Relaxed surfaces of CaAs2O6 (P-31m)

Miller indices refer to the conventional cell with roughly a = 4.8 Å, c = 5.0 Å. A slab's termination, or an adsorbate's site, needn't be the most stable one. Unless it was free, the lattice is the bulk crystal's, which may come from another functional.

A (10-11) slab (8 As, 4 Ca and 24 O atoms), relaxed in r2SCAN+rVV10:
36
Lattice="4.8324 0 0 2.4162 6.5665 0 0 0 26.8014" pbc="T T F"
O 3.869 0.267 7.577
O 2.822 2.72 7.558
O 3.929 6.22 8.197
As 2.471 1.237 8.25
Ca 4.71 3.911 8.476
O 0.854 1.807 8.924
As 4.829 0.196 9.08
O 6.676 5.037 9.463
O 3.33 1.084 9.788
O 3.962 4.02 10.684
O 0.648 0.023 10.787
As 2.447 4.925 11.192
O 1.545 3.358 11.524
Ca 2.383 1.173 11.898
O 5.785 5.602 12.019
As 4.866 4.039 12.293
O 4.244 2.38 12.749
O 3.369 4.97 12.78
O 1.463 1.394 14.021
O 5.421 3.984 14.052
As 4.799 2.325 14.508
O 3.879 0.762 14.782
Ca 2.45 5.191 14.903
O 3.287 3.006 15.277
As 2.386 1.439 15.609
O 4.185 6.341 16.014
O 0.87 2.344 16.118
O 6.334 5.28 17.013
O 2.989 1.327 17.339
As 4.835 6.168 17.722
O 3.978 4.557 17.877
Ca 4.955 2.453 18.326
O 0.904 0.144 18.605
As 2.361 5.127 18.551
O 2.01 3.644 19.243
O 5.796 6.097 19.224

A (11-22) slab (12 As, 6 Ca and 36 O atoms), relaxed in r2SCAN+rVV10:
54
Lattice="6.9969 0 0 0 8.3699 0 0 0 24.317" pbc="T T F"
O 4.269 0 7.302
O 2.104 2.462 7.588
O 2.104 5.908 7.588
O 4.826 2.437 7.765
O 4.826 5.933 7.765
Ca 6.875 0 7.898
As 3.315 1.414 8.023
As 3.315 6.956 8.023
O 2.167 0 8.345
Ca 1.678 4.185 9.22
O 6.326 4.185 9.184
O 6.547 1.552 9.482
As 5.184 2.787 9.495
As 5.184 5.583 9.495
O 6.547 6.818 9.482
O 3.768 1.569 9.727
O 3.768 6.8 9.727
O 4.016 4.185 9.761
O 0.998 0 11.044
O 1.218 2.606 11.212
O 1.218 5.764 11.212
As 6.845 1.393 11.307
O 5.492 2.626 11.298
O 5.492 5.744 11.298
As 6.845 6.977 11.307
Ca 3.332 0 11.391
O 5.678 0 11.556
O 2.666 4.185 12.761
Ca 5.011 4.185 12.926
O 2.852 1.559 13.019
As 1.499 2.792 13.01
As 1.499 5.578 13.01
O 2.852 6.811 13.019
O 0.128 1.579 13.105
O 0.128 6.791 13.105
O 0.349 4.185 13.273
O 4.328 0 14.556
O 4.575 2.616 14.59
O 4.575 5.754 14.59
As 3.16 1.398 14.822
O 1.796 2.633 14.834
O 1.796 5.736 14.834
As 3.16 6.972 14.822
O 2.017 0 15.133
Ca 6.666 0 15.097
O 6.176 4.185 15.972
As 5.028 2.771 16.294
As 5.028 5.599 16.294
Ca 1.469 4.185 16.419
O 3.518 1.748 16.552
O 3.518 6.622 16.552
O 6.24 1.723 16.729
O 6.24 6.647 16.729
O 4.075 4.185 17.015

A (2-1-12) slab (12 As, 6 Ca and 36 O atoms), relaxed in r2SCAN+rVV10:
54
Lattice="6.9969 0 0 0 8.3699 0 0 0 26.0397" pbc="T T F"
O 6.973 0 7.668
O 1.846 1.779 8.317
O 1.846 6.591 8.317
Ca 3.488 0 8.724
As 0.316 1.336 8.848
As 0.316 7.034 8.848
O 5.484 1.583 8.967
O 5.484 6.787 8.967
O 5.087 4.185 9.223
O 0.586 0 10.028
O 0.259 2.682 10.078
O 0.259 5.687 10.078
Ca 2.062 4.185 10.216
As 5.451 2.812 10.346
As 5.451 5.558 10.346
O 3.672 2.554 10.723
O 3.672 5.815 10.723
O 3.504 0 11.013
O 5.72 4.185 11.512
O 5.589 1.594 11.741
O 5.589 6.776 11.741
As 3.824 1.395 12.156
As 3.824 6.975 12.156
Ca 0.243 0 12.297
O 2.039 1.55 12.549
O 2.039 6.82 12.549
O 1.8 4.185 12.73
O 4.173 0 13.31
O 3.934 2.635 13.491
O 3.934 5.735 13.491
Ca 5.729 4.185 13.743
As 2.148 2.79 13.884
As 2.148 5.58 13.884
O 0.383 2.591 14.299
O 0.383 5.778 14.299
O 0.253 0 14.528
O 2.469 4.185 15.027
O 2.3 1.63 15.316
O 2.3 6.739 15.316
As 0.522 1.373 15.693
As 0.522 6.997 15.693
Ca 3.911 0 15.823
O 5.714 1.502 15.962
O 5.387 4.185 16.012
O 5.714 6.867 15.962
O 0.886 0 16.816
O 0.488 2.602 17.072
O 0.488 5.768 17.072
As 5.656 2.849 17.191
As 5.656 5.521 17.191
Ca 2.485 4.185 17.315
O 4.126 2.406 17.722
O 4.126 5.964 17.722
O 5.996 4.185 18.372

A (10-12) slab (10 As, 5 Ca and 30 O atoms), relaxed in r2SCAN+rVV10:
45
Lattice="4.8324 0 0 0 9.7806 0 0 0 25.4419" pbc="T T F"
O 3.12 3.825 7.333
O 1.874 1.044 7.505
As 2.229 2.661 8.102
O 3.915 9.214 8.227
Ca 2.441 5.81 8.491
O 1.512 8.283 8.722
O 0.94 3.489 8.755
As 2.442 0.075 9.018
O 3.06 1.84 9.431
O 4.255 6.891 9.568
As 0 8.673 9.692
O 0.93 0.444 9.997
O 1.524 5.627 10.493
O 3.326 9.3 10.546
Ca 0.046 2.541 10.625
O 3.906 4.733 10.981
As 0 6.317 11.226
O 0.601 8.018 11.33
O 1.815 3.394 11.857
As 2.42 5.121 11.999
O 3.341 6.689 12.227
O 3.921 2.03 12.692
O 0.911 5.824 12.75
Ca 2.416 8.817 12.721
O 1.492 1.165 13.215
As 2.412 2.733 13.443
O 3.017 4.46 13.585
O 4.232 9.617 14.112
As 0 1.537 14.216
O 0.926 3.12 14.461
Ca 4.786 5.313 14.816
O 3.308 2.227 14.948
O 1.506 8.335 14.896
O 3.902 7.41 15.445
As 0 8.961 15.75
O 0.578 0.963 15.874
O 1.772 6.014 16.011
As 2.39 7.779 16.424
O 3.893 4.365 16.687
O 3.32 9.352 16.72
Ca 2.391 2.044 16.951
O 0.917 8.42 17.214
As 2.604 5.193 17.34
O 2.959 6.81 17.937
O 1.712 4.029 18.108

A (10-11) slab (12 As, 6 Ca and 36 O atoms), relaxed in r2SCAN+rVV10 with the first 18 atoms held:
54
Lattice="4.8324 0 0 2.4162 6.5665 0 0 0 33.2512" pbc="T T F"
O 1.506 1.384 13.96
O 5.428 3.975 14.057
As 4.832 2.293 14.476
O 3.922 0.727 14.755
Ca 2.416 5.132 15.013
O 3.327 2.97 15.272
As 2.416 1.404 15.551
O 4.237 6.288 15.97
O 0.91 2.313 16.066
O 6.338 5.284 17.185
O 3.012 1.308 17.281
As 4.832 6.192 17.701
O 3.922 4.626 17.98
Ca 4.832 2.465 18.238
O 0.91 0.303 18.496
As 2.416 5.303 18.776
O 1.821 3.621 19.195
O 5.743 6.212 19.291
O 2.832 2.706 7.538
O 3.879 0.249 7.567
As 2.481 1.224 8.23
O 3.938 6.204 8.197
Ca 4.712 3.901 8.493
O 0.866 1.795 8.912
As 4.837 0.185 9.074
O 6.676 5.037 9.471
O 3.344 1.088 9.767
O 3.95 4.031 10.701
O 0.643 0.029 10.792
As 2.436 4.936 11.212
O 1.531 3.374 11.528
Ca 2.394 1.196 11.848
O 5.768 5.618 12.022
As 4.853 4.056 12.307
O 4.251 2.377 12.74
O 3.347 4.965 12.813
O 3.901 2.632 20.439
O 2.997 5.219 20.511
As 2.395 3.54 20.945
O 1.481 1.978 21.23
Ca 4.855 6.4 21.403
O 5.718 4.222 21.724
As 4.813 2.66 22.039
O 4.189 1.001 22.459
O 3.299 3.565 22.55
O 3.905 6.508 23.485
O 5.404 2.559 23.78
As 4.827 0.844 24.177
O 6.383 5.801 24.339
Ca 2.537 3.695 24.758
As 4.767 6.372 25.021
O 3.31 1.392 25.054
O 0.954 0.781 25.684
O 4.416 4.89 25.713
